Relaxed point defects in LiBa3SbO6 (R-3c)

Each is one defect in a periodic cell, named by the atoms that it adds and removes. Nearby atoms may have rearranged, and its site needn't be the most stable one. Unless it was free, the lattice is the bulk crystal's, which may come from another functional.

O in place of one Li atom (Ba18Li5O37Sb6, charge -3), loosely relaxed in r2SCAN:
66
Lattice="5.1507 -8.9213 0 -5.1507 -8.9213 0 0 0 -11.5655" pbc="T T T"
O -0.71 -10.389 -10.865
O 1.556 -11.995 -10.837
Ba 1.496 -14.827 -10.669
O -0.931 -13.176 -10.748
O -3.512 -8.962 -10.731
Ba -3.328 -11.729 -10.605
Ba 1.772 -9.068 -10.614
O 4.064 -7.669 -10.609
Li 0.03 -5.909 -10.576
O -0.706 -1.608 -10.531
Sb -0.019 -11.776 -9.579
O -1.363 -5.966 -9.087
O 1.152 -7.166 -8.931
O 0.793 -4.367 -8.852
Ba -1.982 -8.7 -8.737
O -4.061 -7.056 -8.672
Ba -1.774 -3.096 -8.681
Ba -1.376 -14.995 -8.613
O 1.005 -10.439 -8.492
O -1.611 -11.536 -8.408
O 0.683 -13.102 -8.273
Sb 0.126 -5.918 -7.769
Li 0.035 -11.896 -6.766
O 4.144 -10.362 -6.821
O -3.509 -9.244 -6.735
Ba 1.812 -8.762 -6.742
Ba -3.268 -6.137 -6.679
Ba 1.578 -3.005 -6.73
O 4.294 -7.536 -6.624
O -0.637 -7.417 -6.622
O -0.858 -4.66 -6.519
O 1.646 -5.823 -6.447
Sb -0.024 -0.117 -5.691
O 0.666 -10.519 -5.072
O 0.888 -13.29 -4.958
O -1.618 -12.126 -5.002
Ba -1.758 -9.121 -4.875
Li -0.025 -5.926 -4.923
Ba 3.319 -11.808 -4.799
Ba -1.535 -14.929 -4.719
O -4.205 -7.745 -4.471
O 0.626 -1.618 -4.509
O 3.546 -8.936 -4.417
Sb -0.019 -11.944 -3.818
O -0.91 -7.272 -3.234
O -0.637 -4.524 -3.165
O 1.63 -6.139 -3.084
Ba 1.519 -8.978 -2.892
Ba -3.385 -5.882 -2.888
Ba 1.786 -3.186 -2.885
Li -0.035 -0.13 -2.911
O -0.964 -10.593 -2.694
O 1.569 -11.759 -2.619
O -0.67 -13.362 -2.549
Sb -0.016 -5.997 -1.963
O -4.344 -10.312 -1.378
O 0.548 -16.429 -1.311
O 3.441 -9.201 -1.261
Ba -1.837 -8.798 -1.056
Ba -1.567 -3.04 -0.981
Li 0.052 -11.979 -0.856
Ba 3.3 -6.098 -0.911
O 0.627 -7.47 -0.776
O -1.643 -5.88 -0.837
O 0.871 -4.693 -0.699
Sb 5.074 -9.004 -0.098

O in place of one Li atom (Ba18Li5O37Sb6, charge -2, atomic moments summing to 0.8 μB), relaxed in r2SCAN:
66
Lattice="5.1507 -8.9213 0 -5.1507 -8.9213 0 0 0 -11.5655" pbc="T T T"
O 1.566 -12.028 -10.85
O -0.923 -13.209 -10.765
O -0.703 -10.419 -10.848
Ba 1.496 -14.819 -10.726
O -3.499 -8.922 -10.657
Ba -3.34 -11.734 -10.605
Ba 1.79 -9.081 -10.616
O 4.099 -7.641 -10.555
Li -0.018 -5.919 -10.578
O -0.708 -1.592 -10.527
Sb -0.008 -11.83 -9.592
O -1.453 -5.991 -9.049
O 1.062 -7.209 -8.928
O 0.765 -4.412 -8.86
Ba -1.816 -8.786 -8.73
O -4.111 -7.129 -8.682
Ba -1.772 -3.092 -8.676
Ba -1.536 -14.895 -8.62
O 0.977 -10.487 -8.482
O -1.601 -11.628 -8.409
O 0.707 -13.198 -8.312
Sb 0.075 -5.933 -7.754
Li 0.052 -11.938 -6.767
O 4.153 -10.346 -6.826
O -3.5 -9.198 -6.788
Ba 1.819 -8.769 -6.738
O 4.33 -7.5 -6.689
Ba 1.559 -2.997 -6.729
O -0.671 -7.425 -6.602
Ba -3.269 -6.136 -6.63
O 1.623 -5.831 -6.468
O -0.892 -4.668 -6.505
Sb -0.012 -0.084 -5.722
O 0.674 -10.514 -5.072
O 0.91 -13.28 -4.978
O -1.612 -12.126 -5.013
Ba -1.769 -9.133 -4.853
Li -0.022 -5.925 -4.907
Ba 3.334 -11.776 -4.787
Ba -1.541 -14.927 -4.733
O -4.194 -7.703 -4.503
O 0.657 -1.569 -4.523
O 3.56 -8.89 -4.446
Sb -0.014 -11.941 -3.825
O -0.921 -7.27 -3.216
O -0.643 -4.52 -3.161
O 1.622 -6.136 -3.089
Ba 1.519 -8.968 -2.894
Ba -3.374 -5.864 -2.895
Ba 1.795 -3.179 -2.884
Li -0.02 -0.102 -2.905
O -0.958 -10.597 -2.69
O -0.662 -13.368 -2.565
O 1.577 -11.76 -2.625
Sb -0.016 -5.991 -1.957
O 0.59 -16.404 -1.277
O -4.309 -10.282 -1.344
O 3.474 -9.147 -1.252
Ba -1.833 -8.806 -1.044
Ba -1.547 -3.009 -0.998
Li 0.048 -11.961 -0.874
Ba 3.296 -6.114 -0.929
O 0.622 -7.466 -0.766
O -1.643 -5.857 -0.818
O 0.872 -4.684 -0.701
Sb 5.098 -8.98 -0.064

O in place of one Ba atom (Ba17Li6O37Sb6, charge -2), loosely relaxed in r2SCAN:
66
Lattice="5.1507 -8.9213 0 -5.1507 -8.9213 0 0 0 -11.5655" pbc="T T T"
O -0.607 -10.692 -11
O -0.864 -13.374 -10.853
O 1.666 -12.206 -10.827
Ba -3.278 -11.71 -10.558
Ba 1.765 -9.229 -10.642
Ba 1.58 -14.995 -10.5
Li -0.289 -6.362 -10.525
O -0.677 -1.585 -10.47
O 4.098 -7.686 -10.424
O -3.648 -8.824 -10.333
Sb 0.033 -12.006 -9.646
O -0.185 -8.053 -9.504
O 0.892 -7.126 -9.006
O -1.587 -5.791 -8.793
O 0.762 -4.364 -8.775
Ba -1.793 -14.736 -8.705
Ba -1.774 -3.102 -8.667
Li -4.754 -8.907 -8.627
O 0.681 -13.509 -8.442
O -1.543 -11.932 -8.448
O 1.036 -10.777 -8.437
Sb -0.024 -5.79 -7.608
O -0.656 -16.291 -6.958
O 4.148 -10.193 -6.963
O -3.627 -9.028 -6.909
Ba 1.62 -8.791 -6.878
Li -0.016 -11.899 -6.841
Ba 1.607 -2.827 -6.791
Ba -3.304 -6.173 -6.744
O 1.68 -5.807 -6.59
O -0.632 -7.221 -6.363
O -0.83 -4.476 -6.369
Sb 5.061 -8.881 -5.767
O -1.625 -12.045 -5.065
O 0.647 -10.439 -5.09
O 0.918 -13.229 -5.011
Ba -1.814 -9.038 -4.901
Ba -1.569 -14.847 -4.836
Ba 3.3 -11.676 -4.797
Li -0.062 -5.921 -4.755
O 3.387 -8.706 -4.689
O -4.31 -7.602 -4.495
O 0.562 -1.422 -4.523
Sb -0.033 -11.882 -3.855
O 1.528 -6.082 -3.211
O -0.993 -7.292 -3.056
O -0.773 -4.523 -3.099
Ba 1.496 -8.914 -2.923
Ba 1.787 -3.108 -2.913
Ba 1.782 -14.721 -2.833
Li -4.999 -8.95 -2.848
O -0.986 -10.523 -2.731
O -0.718 -13.325 -2.633
O 1.558 -11.718 -2.637
Sb -0.004 -5.958 -1.915
O 3.562 -9.144 -1.281
O 0.652 -16.377 -1.172
O -4.161 -10.209 -1.234
Ba 3.32 -6.157 -0.982
Ba -1.543 -3.03 -0.955
Li -0.038 -12.016 -0.897
O 0.769 -7.414 -0.785
O 0.962 -4.581 -0.823
Ba -1.734 -8.79 -0.739
O -1.549 -5.871 -0.625
Sb 5.121 -8.966 -0.012

O in place of one Ba atom (Ba17Li6O37Sb6, charge -4), loosely relaxed in r2SCAN:
66
Lattice="5.1507 -8.9213 0 -5.1507 -8.9213 0 0 0 -11.5655" pbc="T T T"
O -0.481 -10.639 -11.093
O -0.797 -13.378 -11.021
O 1.746 -12.273 -10.942
Ba -3.226 -11.696 -10.665
Ba -3.494 -6.125 -10.558
Ba 1.748 -9.036 -10.492
O -3.561 -8.879 -10.49
O -0.62 -1.565 -10.476
O 4.248 -7.688 -10.358
Li -0.028 -5.987 -10.38
Sb 0.117 -12.061 -9.811
O 0.99 -7.058 -8.86
O -1.489 -5.88 -8.922
O 0.76 -4.299 -8.926
Li -4.924 -8.848 -8.784
O -1.5 -12.067 -8.704
Ba 3.341 -5.786 -8.692
Ba -1.746 -3.085 -8.715
O 0.776 -13.552 -8.614
O 1.08 -10.788 -8.642
Sb 0.044 -5.715 -7.652
Li -0.327 -11.485 -7.146
O -3.855 -8.842 -7.092
Ba -3.297 -11.448 -6.972
O 3.961 -10.091 -6.996
O -0.826 -16.154 -6.88
O -1.111 -9.904 -6.907
Ba 1.175 -8.897 -6.855
Ba -3.287 -6.144 -6.799
O -0.979 -4.37 -6.565
O 1.623 -5.423 -6.483
O -0.621 -6.982 -6.256
Sb 4.943 -8.811 -5.839
O -1.611 -12.132 -5.003
O 0.976 -13.298 -4.944
Ba 3.306 -11.646 -4.853
Ba -1.892 -9.006 -4.895
Li -0.007 -5.744 -4.865
Ba -1.617 -14.828 -4.822
O 0.842 -10.495 -4.844
O 0.596 -1.398 -4.682
O 3.436 -8.724 -4.529
O -4.345 -7.582 -4.549
Sb -0.012 -11.943 -3.838
O -0.688 -4.55 -3.182
O 1.58 -6.142 -3.098
Li -5.005 -8.873 -3.049
O -0.943 -7.336 -2.974
Ba 1.761 -3.134 -3.026
Ba 1.484 -8.943 -2.861
Ba -3.352 -5.817 -2.883
O -1.01 -10.603 -2.699
O -0.71 -13.398 -2.625
O 1.539 -11.829 -2.533
Sb -0.001 -5.962 -1.896
O -4.263 -10.224 -1.365
O 0.605 -16.412 -1.267
O 3.436 -9.107 -1.125
Li 0.072 -12.03 -1.015
Ba 3.344 -6.173 -0.991
Ba -1.518 -3.003 -1.008
Ba -1.74 -8.847 -0.882
O 0.959 -4.583 -0.799
O -1.59 -5.773 -0.713
O 0.685 -7.382 -0.637
Sb -0.023 -0.055 -0.067

O in place of one Ba atom (Ba17Li6O37Sb6, charge -1, atomic moments summing to 0.9 μB), loosely relaxed in r2SCAN:
66
Lattice="5.1507 -8.9213 0 -5.1507 -8.9213 0 0 0 -11.5655" pbc="T T T"
O -0.623 -10.668 -11.024
O -0.849 -13.372 -10.839
O 1.671 -12.164 -10.825
Ba 1.792 -9.256 -10.739
Ba -3.26 -11.663 -10.57
Li -0.113 -5.687 -10.555
Ba 1.584 -14.985 -10.507
O -0.7 -1.583 -10.478
O 4.075 -7.687 -10.44
O -3.657 -8.818 -10.325
Sb 0.023 -11.972 -9.671
O -0.146 -8.343 -9.132
O 0.773 -7.304 -9.002
O 0.768 -4.573 -8.948
O -1.571 -5.881 -8.802
Ba -1.759 -14.754 -8.714
Ba 3.346 -12.007 -8.663
Li -4.737 -8.9 -8.621
O -1.546 -11.914 -8.461
O 1.008 -10.657 -8.501
O 0.717 -13.418 -8.424
Sb -0.043 -5.803 -7.574
O -0.662 -16.306 -6.957
O 4.139 -10.202 -6.953
Li -0.08 -11.941 -6.852
O -3.628 -9.045 -6.931
Ba 1.697 -8.806 -6.794
Ba 1.597 -2.841 -6.827
Ba -3.335 -6.174 -6.734
O 1.692 -5.825 -6.648
O -0.809 -4.404 -6.452
O -0.64 -7.181 -6.302
Sb 5.077 -8.894 -5.763
O -1.625 -12.042 -5.101
O 0.666 -10.438 -5.078
O 0.913 -13.234 -5.018
Ba -1.825 -9.058 -4.906
Ba -1.569 -14.855 -4.844
Ba 3.313 -11.69 -4.774
O 3.42 -8.723 -4.656
Li -0.098 -6.024 -4.642
O -4.296 -7.609 -4.508
O 0.591 -1.446 -4.545
Sb -0.038 -11.887 -3.87
O 1.541 -6.081 -3.166
O -0.978 -7.284 -3.066
O -0.741 -4.526 -3.093
Ba 1.488 -8.925 -2.929
Ba 1.781 -3.122 -2.906
Ba 1.776 -14.722 -2.84
Li -5.037 -8.949 -2.849
O -0.741 -13.331 -2.658
O -0.995 -10.538 -2.738
O 1.538 -11.731 -2.627
Sb -0.013 -5.969 -1.89
O 3.569 -9.137 -1.299
O 0.664 -16.383 -1.165
O -4.171 -10.225 -1.224
Li -0.038 -11.964 -0.969
Ba 3.334 -6.147 -0.982
Ba -1.546 -3.021 -0.991
Ba -1.762 -8.78 -0.787
O 0.739 -7.445 -0.77
O 0.918 -4.63 -0.711
O -1.575 -5.833 -0.634
Sb 5.12 -8.964 -0.016

O in place of one Ba atom (Ba17Li6O37Sb6, charge -3, atomic moments summing to 0.8 μB), loosely relaxed in r2SCAN:
66
Lattice="5.1507 -8.9213 0 -5.1507 -8.9213 0 0 0 -11.5655" pbc="T T T"
O -0.515 -10.596 -11.092
O -0.841 -13.342 -10.965
O 1.697 -12.247 -10.967
Ba 1.61 -14.989 -10.555
Ba -3.259 -11.671 -10.649
Ba 1.75 -9.023 -10.541
O -0.663 -1.532 -10.49
O -3.598 -8.838 -10.449
O 4.21 -7.643 -10.382
Li -0.052 -6.027 -10.43
Sb 0.092 -11.989 -9.807
O 0.997 -7.098 -8.883
O -1.504 -5.9 -8.926
O 0.773 -4.331 -8.893
Li -4.845 -8.866 -8.768
Ba -1.798 -14.691 -8.693
O -1.52 -11.959 -8.671
O 1.11 -10.722 -8.664
Ba -1.74 -3.103 -8.739
O 0.753 -13.443 -8.539
Sb 0.043 -5.789 -7.671
Li -0.089 -11.764 -7.155
O 4.035 -10.13 -7.01
O -3.735 -8.928 -7.035
O -0.746 -16.208 -6.92
Ba -3.365 -11.612 -6.875
O -0.877 -10.15 -6.791
Ba 1.441 -8.837 -6.846
Ba -3.29 -6.143 -6.803
O 1.642 -5.559 -6.498
O -0.924 -4.423 -6.549
O -0.633 -7.089 -6.309
Sb 5.004 -8.849 -5.834
O 0.925 -13.234 -5.013
O -1.691 -12.158 -4.95
Ba 3.285 -11.67 -4.87
O 0.688 -10.422 -4.926
Ba -1.902 -8.974 -4.856
Li -0.011 -5.8 -4.873
Ba -1.59 -14.854 -4.817
O 3.412 -8.737 -4.612
O 0.578 -1.418 -4.643
O -4.329 -7.597 -4.537
Sb -0.057 -11.908 -3.854
O -0.732 -4.528 -3.181
O 1.55 -6.116 -3.121
Li -5.037 -8.88 -2.994
O -0.979 -7.313 -3.003
Ba 1.731 -3.115 -2.972
Ba 1.771 -14.691 -2.881
Ba 1.467 -8.92 -2.879
O -1.034 -10.575 -2.698
O -0.679 -13.37 -2.611
O 1.539 -11.748 -2.617
Sb -0.032 -5.94 -1.91
O -4.258 -10.184 -1.337
O 0.614 -16.363 -1.243
O 3.455 -9.065 -1.186
Li 0.051 -11.991 -1.019
Ba 3.321 -6.132 -0.985
Ba -1.541 -2.973 -1.021
Ba -1.773 -8.806 -0.857
O 0.921 -4.568 -0.797
O 0.66 -7.361 -0.664
O -1.622 -5.768 -0.72
Sb 5.111 -8.935 -0.063

O in place of one Ba atom (Ba17Li6O37Sb6, charge +1, atomic moments summing to 0.9 μB), loosely relaxed in r2SCAN:
66
Lattice="5.1507 -8.9213 0 -5.1507 -8.9213 0 0 0 -11.5655" pbc="T T T"
O -0.952 -13.002 -10.881
O 1.422 -11.785 -10.926
Ba 1.665 -14.942 -10.583
Li -0.03 -6.064 -10.578
Ba -3.36 -11.792 -10.521
O -0.983 -10.104 -10.514
Ba 1.672 -9.021 -10.503
O -0.604 -16.545 -10.282
O -0.534 -1.4 -10.315
O -2.818 -8.898 -10.021
O -1.575 -9.149 -9.643
Sb 0.056 -11.981 -9.482
O 1.077 -7.113 -8.955
O -1.489 -5.942 -9.023
O 0.742 -4.374 -8.819
Ba -1.755 -3.146 -8.67
Ba -1.791 -14.706 -8.609
O 0.838 -13.515 -8.577
Li 5.07 -8.946 -8.51
O 1.018 -10.686 -8.381
O -1.493 -11.96 -8.305
Sb 0.026 -5.916 -7.73
O -0.738 -16.368 -6.953
O 4.138 -10.225 -6.986
O -3.662 -9.068 -6.988
Ba 1.7 -8.73 -6.763
Ba -3.248 -6.272 -6.827
Ba 1.539 -2.92 -6.742
Li -0.073 -11.792 -6.613
O -0.647 -7.33 -6.504
O 1.615 -5.761 -6.485
O -0.951 -4.608 -6.526
Sb 5.088 -8.927 -5.778
O 0.876 -13.238 -5.06
O 0.651 -10.459 -5.055
Ba -1.787 -9.105 -5.064
O -1.633 -12.031 -4.998
Ba 3.3 -11.739 -4.857
Li -0.073 -5.95 -4.904
Ba -1.542 -14.862 -4.822
O 3.505 -8.773 -4.559
O -4.25 -7.643 -4.544
O 0.62 -1.46 -4.541
Sb -0.013 -11.908 -3.833
O -0.897 -7.24 -3.21
Li -5.055 -8.901 -3.115
O -0.663 -4.453 -3.122
Ba 1.805 -14.701 -2.989
O 1.659 -6.073 -3.023
Ba 1.48 -8.905 -2.935
Ba 1.79 -3.132 -2.899
O -0.663 -13.363 -2.584
O 1.602 -11.782 -2.645
O -0.93 -10.561 -2.641
Sb -0.012 -5.934 -1.942
O 0.7 -16.446 -1.17
Ba -1.867 -8.686 -1.184
O -4.24 -10.23 -1.127
O 3.356 -9.041 -1.101
Li 0.116 -12.136 -1.011
Ba -1.576 -3.026 -0.955
Ba 3.297 -6.037 -0.902
O -1.677 -5.799 -0.823
O 0.567 -7.428 -0.711
O 0.882 -4.634 -0.685
Sb 4.989 -8.945 -0.105

O in place of one Sb atom (Ba18Li6O37Sb5, charge +1, atomic moments summing to 1.7 μB), loosely relaxed in r2SCAN:
66
Lattice="5.1507 -8.9213 0 -5.1507 -8.9213 0 0 0 -11.5655" pbc="T T T"
O 4.543 -8.698 -11.517
O -0.974 -13.263 -10.858
O 1.566 -12.061 -10.853
O -0.723 -10.446 -10.817
Ba 1.513 -14.945 -10.664
Ba -3.408 -11.667 -10.609
Ba 1.707 -9.146 -10.554
O 4.142 -7.696 -10.591
Li -0.049 -5.904 -10.574
O -3.496 -8.776 -10.078
O -0.778 -1.566 -10.08
Sb -0.05 -11.955 -9.659
O 0.933 -7.306 -8.891
O -1.616 -6.151 -8.909
O 0.647 -4.523 -8.943
Ba 3.294 -5.808 -8.706
Li 0.078 -0.198 -8.673
Ba 3.243 -12.163 -8.593
Ba -1.457 -8.977 -8.576
O 0.643 -13.448 -8.504
O -1.66 -11.831 -8.468
O 0.862 -10.657 -8.396
Sb -0.006 -5.97 -7.708
O -0.689 -16.406 -7.011
O 4.236 -10.276 -6.958
O -3.537 -9.085 -6.989
Ba -3.357 -6.149 -6.778
Ba 1.512 -2.979 -6.758
Li -0.017 -11.88 -6.733
Ba 1.853 -8.776 -6.741
O -0.646 -7.433 -6.488
O 1.626 -5.799 -6.539
O -0.924 -4.664 -6.491
Sb -5.138 -8.931 -5.781
O 0.982 -13.149 -5.082
O -1.56 -12.016 -5.081
O 0.69 -10.362 -5.019
Ba -1.486 -14.872 -4.842
Ba 3.386 -11.699 -4.798
Ba -1.819 -9.08 -4.793
Li 0.032 -5.972 -4.828
O 3.56 -8.765 -4.572
O -4.205 -7.585 -4.606
O 0.727 -1.456 -4.591
Sb 0.039 -11.852 -3.86
O -0.912 -7.253 -3.1
O 1.608 -6.067 -3.15
O -0.674 -4.451 -3.091
Ba -3.287 -12.099 -2.966
Ba -3.253 -5.706 -2.96
Ba 1.53 -8.88 -2.897
Li -4.871 -8.856 -2.838
O -0.61 -13.336 -2.688
O 1.649 -11.689 -2.636
O -0.901 -10.562 -2.632
Sb 0.012 -5.923 -1.907
O 0.801 -16.362 -1.457
O -4.172 -10.244 -1.484
Ba 3.363 -6.044 -1.057
Li 0.038 -11.866 -1.001
O 3.565 -8.856 -0.976
Ba -1.853 -8.744 -0.946
Ba -1.485 -2.916 -0.908
O 0.966 -4.583 -0.752
O 0.692 -7.402 -0.73
O -1.581 -5.751 -0.691

O in place of one Sb atom (Ba18Li6O37Sb5, charge -1, atomic moments summing to 1.7 μB), loosely relaxed in r2SCAN:
66
Lattice="5.1507 -8.9213 0 -5.1507 -8.9213 0 0 0 -11.5655" pbc="T T T"
O -0.917 -13.298 -10.857
O 1.639 -12.044 -10.874
O -0.7 -10.486 -10.911
O 4.61 -8.969 -10.859
Ba 1.547 -14.946 -10.68
Ba -3.346 -11.676 -10.675
Ba 1.692 -9.106 -10.736
Li 0.027 -5.904 -10.645
O 4.334 -10.163 -10.118
O -3.386 -8.775 -10.083
O 4.118 -7.845 -10.121
Sb 0.005 -11.935 -9.711
O 0.963 -7.241 -8.955
O -1.588 -6.129 -8.906
O 0.629 -4.455 -8.947
Ba -1.817 -14.674 -8.67
Ba 3.285 -12.109 -8.639
Ba -1.404 -8.968 -8.612
Li -4.927 -8.897 -8.556
O 0.701 -13.373 -8.493
O -1.578 -11.781 -8.481
O 0.922 -10.59 -8.511
Sb 0.019 -5.945 -7.733
O -0.645 -16.373 -7.035
O 4.243 -10.271 -6.999
O -3.533 -9.07 -7.044
Li -0.019 -11.891 -6.782
Ba 1.891 -8.771 -6.85
Ba -3.338 -6.118 -6.793
Ba 1.535 -2.961 -6.803
O 1.65 -5.772 -6.572
O -0.604 -7.422 -6.514
O -0.917 -4.649 -6.506
Sb -5.142 -8.922 -5.785
O -1.577 -12.023 -5.152
O 0.684 -10.415 -5.153
O 0.938 -13.182 -5.14
Ba -1.504 -14.892 -4.828
Ba 3.383 -11.7 -4.804
Ba -1.856 -9.075 -4.831
Li -0.038 -5.978 -4.809
O 3.485 -8.755 -4.719
O -4.177 -7.552 -4.72
O 0.72 -1.512 -4.711
Sb 0.011 -11.873 -3.936
O -0.946 -7.223 -3.175
O 1.609 -6.116 -3.143
O -0.642 -4.452 -3.112
Ba 1.829 -14.669 -2.953
Ba 1.452 -8.881 -3.02
Ba 1.826 -3.173 -2.96
O -0.686 -13.322 -2.726
O 1.609 -11.725 -2.71
O -0.902 -10.54 -2.737
Sb 0.004 -5.948 -1.925
Li -5.107 -8.908 -1.537
O 3.304 -9.109 -1.318
O 0.733 -16.106 -1.242
O -4.064 -10.454 -1.232
Li -0.001 -11.83 -1.107
Ba -2.029 -8.763 -1.008
Ba 3.448 -6.213 -1.036
Ba -1.446 -2.881 -1.007
O 0.601 -7.463 -0.778
O -1.589 -5.733 -0.737
O 0.976 -4.698 -0.701

O in place of one Sb atom (Ba18Li6O37Sb5, charge -3), loosely relaxed in r2SCAN:
66
Lattice="5.1507 -8.9213 0 -5.1507 -8.9213 0 0 0 -11.5655" pbc="T T T"
O -0.66 -10.562 -10.98
O -0.899 -13.349 -10.854
O 1.681 -12.066 -10.856
Ba 1.723 -9.094 -10.787
O 4.39 -9.143 -10.764
Ba -3.34 -11.605 -10.693
Ba 1.521 -15.068 -10.633
Li -0.02 -5.823 -10.619
O -3.132 -8.644 -10.134
O 4.13 -7.932 -9.951
O -0.51 -1.39 -9.898
Sb 0.031 -11.97 -9.734
Li -4.595 -8.894 -8.88
O 0.956 -7.217 -8.924
O -1.565 -6.045 -8.852
O 0.662 -4.432 -8.927
Ba -1.803 -14.701 -8.698
Ba 3.268 -12.121 -8.608
Ba -1.36 -8.958 -8.602
O 0.692 -13.399 -8.48
O -1.553 -11.787 -8.497
O 0.953 -10.623 -8.538
Sb 0.038 -5.906 -7.698
O -3.555 -9.063 -7.063
O -0.659 -16.304 -6.975
O 4.172 -10.285 -6.925
Ba 1.891 -8.789 -6.885
Li -0.052 -11.903 -6.802
Ba -3.336 -6.124 -6.806
Ba 1.528 -2.915 -6.839
O 1.691 -5.737 -6.579
O -0.586 -7.355 -6.439
O -0.876 -4.609 -6.447
Sb 5.142 -8.91 -5.815
O -1.594 -12.027 -5.195
O 0.674 -10.454 -5.194
O 0.911 -13.213 -5.141
Ba -1.536 -14.904 -4.807
Ba 3.37 -11.659 -4.767
Ba -1.878 -9.053 -4.808
Li -0.133 -5.988 -4.782
O 3.468 -8.719 -4.746
O -4.157 -7.558 -4.736
O 0.725 -1.498 -4.732
Sb -0.022 -11.887 -3.957
O -1.014 -7.155 -3.184
O 1.553 -6.088 -3.128
O -0.675 -4.403 -3.071
Ba 1.417 -8.86 -3.039
Ba 1.792 -3.17 -2.966
Ba 1.785 -14.659 -2.92
O -0.944 -10.549 -2.781
O -0.752 -13.323 -2.744
O 1.548 -11.758 -2.717
Sb -0.05 -5.924 -1.896
O 3.159 -9.15 -1.402
O 0.637 -16.089 -1.273
O -4.117 -10.474 -1.274
Li 5.064 -8.925 -1.33
Li -0.019 -11.811 -1.126
Ba -2.134 -8.762 -0.97
Ba 3.407 -6.285 -1.023
Ba -1.469 -2.765 -0.988
O 0.533 -7.457 -0.777
O -1.639 -5.718 -0.714
O 0.947 -4.699 -0.669

O in place of one Sb atom (Ba18Li6O37Sb5, charge -5), loosely relaxed in r2SCAN:
66
Lattice="5.1507 -8.9213 0 -5.1507 -8.9213 0 0 0 -11.5655" pbc="T T T"
O -0.892 -13.178 -10.905
O 1.659 -12.059 -10.852
O -0.597 -10.402 -10.862
Ba 1.452 -15.057 -10.597
Ba -3.382 -11.556 -10.638
Ba 1.958 -9.05 -10.601
Li 0.072 -5.851 -10.477
Li 5.126 -8.952 -10.196
O -3.253 -8.659 -10.228
O 3.984 -7.36 -10.107
O -0.58 -1.892 -10.093
Sb 0.037 -11.892 -9.708
O 0.884 -7.29 -8.811
O -1.596 -6.064 -8.788
O 0.713 -4.551 -8.796
Ba -1.821 -14.6 -8.563
Ba -1.479 -8.945 -8.596
Ba -1.843 -3.204 -8.562
O -1.557 -11.699 -8.466
O 0.982 -10.599 -8.476
O 0.643 -13.351 -8.449
Sb 0 -5.973 -7.588
O -0.689 -16.3 -6.851
O -3.491 -9.084 -6.864
Li 0.002 -11.896 -6.827
O 4.168 -10.292 -6.85
Ba 1.893 -8.784 -6.844
Ba -3.398 -6.159 -6.803
Ba 1.5 -2.894 -6.832
O -0.694 -7.43 -6.392
O 1.586 -5.85 -6.362
O -0.896 -4.656 -6.349
Sb 5.138 -8.917 -5.761
O 0.913 -13.222 -5.157
O -1.602 -12.049 -5.162
O 0.671 -10.469 -5.195
Ba -1.513 -14.937 -4.712
Ba 3.398 -11.666 -4.696
Ba -1.932 -9.064 -4.726
O 3.457 -8.753 -4.67
Li -0.014 -5.852 -4.723
O -4.188 -7.56 -4.637
O 0.689 -1.523 -4.65
Sb 0.001 -11.908 -3.948
Ba 1.274 -8.836 -3.116
O -0.945 -7.189 -3.086
O 1.605 -6.128 -3.057
O -0.592 -4.449 -3.061
Ba -3.279 -12.15 -2.938
Ba -3.24 -5.687 -2.946
O -0.887 -10.561 -2.773
O -0.688 -13.335 -2.72
O 1.583 -11.781 -2.737
Sb 0.029 -5.921 -1.817
O 3.073 -9.216 -1.658
Li -4.827 -8.899 -1.658
O 0.828 -16.043 -1.352
O -3.802 -10.419 -1.375
Li 0.016 -11.96 -1.027
Ba -1.921 -8.732 -0.881
Ba 3.53 -6.374 -0.896
Ba -1.386 -2.786 -0.859
O 0.66 -7.433 -0.687
O -1.566 -5.716 -0.655
O 4.021 -9.131 -0.551
O 0.998 -4.656 -0.635

O in place of one Sb atom (Ba18Li6O37Sb5, charge -2, atomic moments summing to 0.9 μB), loosely relaxed in r2SCAN:
66
Lattice="5.1507 -8.9213 0 -5.1507 -8.9213 0 0 0 -11.5655" pbc="T T T"
O 1.643 -12.049 -10.869
O -0.709 -10.514 -10.923
O -0.925 -13.316 -10.849
Ba 1.717 -9.105 -10.766
O 4.758 -8.941 -10.781
Ba 1.527 -14.995 -10.669
Ba -3.365 -11.639 -10.681
Li 0.017 -5.841 -10.632
O 4.399 -10.157 -10.089
O 4.129 -7.828 -10.125
O -3.333 -8.722 -10.029
Sb 0.01 -11.953 -9.717
O 0.974 -7.229 -8.927
O -1.574 -6.099 -8.896
O 0.638 -4.444 -8.943
Ba -1.813 -14.679 -8.679
Ba 3.288 -12.1 -8.658
Ba -1.385 -8.962 -8.603
Li -4.778 -8.877 -8.61
O 0.702 -13.39 -8.492
O -1.567 -11.794 -8.473
O 0.937 -10.615 -8.518
Sb 0.023 -5.929 -7.719
O -0.632 -16.368 -7.039
O 4.231 -10.277 -6.988
O -3.519 -9.083 -7.011
Ba 1.876 -8.791 -6.86
Li -0.039 -11.926 -6.79
Ba -3.337 -6.127 -6.797
Ba 1.527 -2.948 -6.802
O 1.66 -5.748 -6.571
O -0.606 -7.384 -6.473
O -0.92 -4.626 -6.502
Sb -5.145 -8.923 -5.79
O 0.906 -13.195 -5.16
O -1.6 -12.019 -5.162
O 0.666 -10.433 -5.161
Ba -1.53 -14.906 -4.817
Ba 3.365 -11.69 -4.798
Ba -1.86 -9.071 -4.794
Li -0.117 -5.995 -4.788
O 3.472 -8.741 -4.747
O -4.18 -7.552 -4.722
O 0.702 -1.517 -4.706
Sb -0.014 -11.887 -3.944
O -0.988 -7.193 -3.179
O 1.585 -6.112 -3.113
O -0.657 -4.439 -3.111
Ba 1.448 -8.879 -3.002
Ba 1.799 -14.666 -2.934
Ba 1.805 -3.184 -2.95
O -0.725 -13.343 -2.749
O 1.579 -11.764 -2.728
O -0.919 -10.564 -2.724
Sb -0.035 -5.941 -1.907
Li 5.103 -8.932 -1.431
O 0.684 -16.11 -1.258
O 3.201 -9.162 -1.303
O -4.077 -10.456 -1.247
Li -0.041 -11.788 -1.126
Ba -2.103 -8.75 -0.99
Ba 3.427 -6.278 -1.028
Ba -1.468 -2.803 -1.012
O 0.539 -7.458 -0.761
O -1.637 -5.72 -0.738
O 0.936 -4.697 -0.675
